Relaxed structures from a DFT study of these cases:
- Cu in place of one Si atom in the top plane of the Ni/Si-terminated NiSi(010) surface; axes b < a < c
- Cu in place of one Si atom 1.6 Å below the Ni/Si-terminated NiSi(010) surface; axes b < a < c
- Cu in place of one Si atom 3.3 Å below the Ni/Si-terminated NiSi(010) surface; axes b < a < c
- Cu in place of one Si atom 5.0 Å below the Ni/Si-terminated NiSi(010) surface; axes b < a < c

They can include metastable forms, forms that only their symmetry keeps from distorting, and reference structures, such as a clean host or a free molecule. Many lattices were held, and may come from another functional. Learned potentials proposed many of the starting structures, and made any amorphous part.

A slab (1 Cu, 28 Ni and 27 Si atoms), relaxed in rev-vdW-DF2 with the first 16 atoms held:
56
Lattice="7.6088 0 0 -0.6272 7.5829 0 0 0 23.6" pbc="T T F"
Ni 6.301 1.15 5.5
Ni 0.941 2.583 5.5
Si 3.208 2.787 5.5
Si 6.317 3.427 5.5
Ni 2.183 4.942 5.5
Ni 4.431 6.374 5.5
Si 6.699 6.578 5.5
Si 2.199 7.218 5.5
Si 4.782 0.365 7.181
Si 0.283 1.005 7.181
Ni 2.55 1.209 7.181
Ni 4.799 2.641 7.181
Si 0.664 4.156 7.181
Si 3.774 4.796 7.181
Ni 6.041 5 7.181
Ni 0.681 6.433 7.181
Si 3.193 2.79 8.833
Si 6.321 3.413 8.832
Si 6.686 6.586 8.833
Si 2.205 7.206 8.836
Ni 6.29 1.142 8.863
Ni 0.928 2.571 8.87
Ni 2.17 4.93 8.881
Ni 4.423 6.364 8.865
Si 4.775 0.372 10.518
Si 0.277 0.988 10.53
Ni 2.55 1.211 10.511
Ni 4.797 2.644 10.513
Si 0.634 4.144 10.531
Si 3.793 4.772 10.514
Ni 6.048 4.997 10.511
Ni 0.675 6.436 10.51
Ni 2.182 4.925 12.117
Ni 6.29 1.135 12.2
Ni 0.909 2.557 12.196
Si 3.179 2.787 12.194
Si 6.306 3.407 12.202
Ni 4.424 6.379 12.169
Si 6.685 6.595 12.188
Si 2.226 7.214 12.165
Ni 0.748 6.427 13.73
Ni 2.53 1.187 13.836
Ni 4.764 2.662 13.841
Si 0.626 4.186 13.826
Si 3.758 4.816 13.849
Ni 6.024 5.012 13.791
Si 4.775 0.382 13.886
Si 0.249 0.863 13.964
Ni 0.871 2.558 15.337
Ni 6.218 1.204 15.411
Si 3.124 2.866 15.438
Ni 2.112 4.912 15.372
Ni 4.35 6.375 15.408
Si 6.365 3.51 15.491
Si 2.205 7.153 15.462
Cu 6.809 6.563 15.606

A slab (1 Cu, 28 Ni and 27 Si atoms), relaxed in rev-vdW-DF2 with the first 16 atoms held:
56
Lattice="7.6088 0 0 -0.6272 7.5829 0 0 0 23.6" pbc="T T F"
Ni 6.301 1.15 5.5
Ni 0.941 2.583 5.5
Si 3.208 2.787 5.5
Si 6.317 3.427 5.5
Ni 2.183 4.942 5.5
Ni 4.431 6.374 5.5
Si 6.699 6.578 5.5
Si 2.199 7.218 5.5
Si 4.782 0.365 7.181
Si 0.283 1.005 7.181
Ni 2.55 1.209 7.181
Ni 4.799 2.641 7.181
Si 0.664 4.156 7.181
Si 3.774 4.796 7.181
Ni 6.041 5 7.181
Ni 0.681 6.433 7.181
Si 3.19 2.78 8.831
Si 6.323 3.409 8.829
Si 6.702 6.585 8.849
Si 2.2 7.208 8.839
Ni 6.292 1.139 8.877
Ni 0.931 2.57 8.863
Ni 2.165 4.934 8.855
Ni 4.426 6.367 8.888
Si 4.752 0.374 10.538
Si 0.308 0.999 10.519
Ni 2.559 1.209 10.526
Ni 4.78 2.642 10.516
Si 0.642 4.176 10.513
Si 3.758 4.733 10.487
Ni 6.057 4.988 10.488
Ni 0.7 6.462 10.546
Ni 4.42 6.27 12.02
Ni 6.316 1.172 12.11
Ni 0.928 2.612 12.18
Si 3.183 2.723 12.238
Si 6.303 3.419 12.178
Ni 2.148 4.944 12.16
Si 6.678 6.657 12.186
Si 2.286 7.244 12.287
Ni 6.018 5.067 13.718
Ni 4.783 2.635 13.838
Si 3.779 4.772 13.755
Si 0.232 1.125 13.895
Si 0.57 4.233 13.855
Ni 0.642 6.512 13.918
Cu 4.973 0.133 13.959
Ni 2.537 1.185 13.986
Ni 2.148 4.875 15.348
Si 2.558 7.047 15.322
Ni 0.822 2.715 15.441
Si 6.472 6.817 15.38
Ni 6.287 1.379 15.49
Si 3.175 2.88 15.469
Si 6.169 3.663 15.591
Ni 4.544 5.758 15.65

A slab (1 Cu, 28 Ni and 27 Si atoms), relaxed in rev-vdW-DF2 with the first 16 atoms held:
56
Lattice="7.6088 0 0 -0.6272 7.5829 0 0 0 23.6" pbc="T T F"
Ni 6.301 1.15 5.5
Ni 0.941 2.583 5.5
Si 3.208 2.787 5.5
Si 6.317 3.427 5.5
Ni 2.183 4.942 5.5
Ni 4.431 6.374 5.5
Si 6.699 6.578 5.5
Si 2.199 7.218 5.5
Si 4.782 0.365 7.181
Si 0.283 1.005 7.181
Ni 2.55 1.209 7.181
Ni 4.799 2.641 7.181
Si 0.664 4.156 7.181
Si 3.774 4.796 7.181
Ni 6.041 5 7.181
Ni 0.681 6.433 7.181
Ni 6.293 1.132 8.842
Si 3.195 2.799 8.842
Si 6.352 3.418 8.808
Si 6.669 6.585 8.824
Si 2.202 7.197 8.827
Ni 0.932 2.582 8.871
Ni 2.174 4.934 8.878
Ni 4.406 6.349 8.897
Ni 2.533 1.203 10.443
Ni 4.879 2.661 10.403
Si 4.717 0.409 10.508
Si 0.277 0.984 10.506
Si 0.664 4.162 10.549
Ni 6.042 5.001 10.496
Ni 0.651 6.441 10.493
Si 3.763 4.694 10.583
Ni 6.257 1.139 12.14
Ni 0.87 2.554 12.147
Si 6.263 3.401 12.173
Ni 2.146 5.05 12.151
Ni 4.397 6.401 12.151
Si 6.66 6.578 12.173
Si 2.161 7.32 12.191
Cu 3.265 2.789 12.251
Si 0.257 1.002 13.841
Si 0.66 4.151 13.775
Si 3.788 4.733 13.753
Ni 6.061 4.995 13.83
Ni 0.627 6.428 13.831
Si 4.774 0.425 13.871
Ni 2.513 1.141 13.952
Ni 4.947 2.666 14.001
Ni 2.149 4.891 15.329
Ni 4.401 6.314 15.318
Ni 0.918 2.57 15.367
Si 3.156 2.863 15.35
Ni 6.322 1.104 15.451
Si 6.457 3.442 15.545
Si 6.65 6.616 15.483
Si 2.271 7.112 15.452

A slab (1 Cu, 28 Ni and 27 Si atoms), relaxed in rev-vdW-DF2 with the first 16 atoms held:
56
Lattice="7.6088 0 0 -0.6272 7.5829 0 0 0 23.6" pbc="T T F"
Ni 6.301 1.15 5.5
Ni 0.941 2.583 5.5
Si 3.208 2.787 5.5
Si 6.317 3.427 5.5
Ni 2.183 4.942 5.5
Ni 4.431 6.374 5.5
Si 6.699 6.578 5.5
Si 2.199 7.218 5.5
Si 4.782 0.365 7.181
Si 0.283 1.005 7.181
Ni 2.55 1.209 7.181
Ni 4.799 2.641 7.181
Si 0.664 4.156 7.181
Si 3.774 4.796 7.181
Ni 6.041 5 7.181
Ni 0.681 6.433 7.181
Ni 0.929 2.5 8.781
Si 3.164 2.822 8.824
Ni 2.177 4.956 8.801
Si 2.201 7.217 8.834
Ni 6.284 1.151 8.864
Si 6.384 3.438 8.883
Ni 4.42 6.389 8.863
Si 6.69 6.565 8.863
Si 4.765 0.398 10.512
Si 0.295 1.04 10.515
Ni 2.563 1.24 10.506
Ni 4.766 2.676 10.511
Cu 0.62 4.119 10.538
Si 3.668 4.805 10.517
Ni 5.929 5.017 10.502
Ni 0.683 6.521 10.505
Si 6.387 3.436 12.123
Si 6.69 6.563 12.139
Ni 6.287 1.147 12.166
Si 3.159 2.814 12.198
Ni 2.193 4.971 12.243
Ni 4.423 6.399 12.158
Si 2.193 7.233 12.189
Ni 0.932 2.469 12.274
Ni 4.808 2.658 13.812
Si 0.654 4.165 13.816
Si 3.807 4.811 13.849
Ni 6.051 4.999 13.83
Ni 0.653 6.437 13.841
Si 4.786 0.379 13.855
Si 0.276 0.965 13.884
Ni 2.563 1.183 13.886
Ni 6.268 1.126 15.413
Ni 0.921 2.567 15.363
Si 3.178 2.862 15.44
Ni 2.16 4.912 15.364
Ni 4.413 6.354 15.407
Si 6.396 3.396 15.453
Si 6.659 6.633 15.496
Si 2.277 7.164 15.475
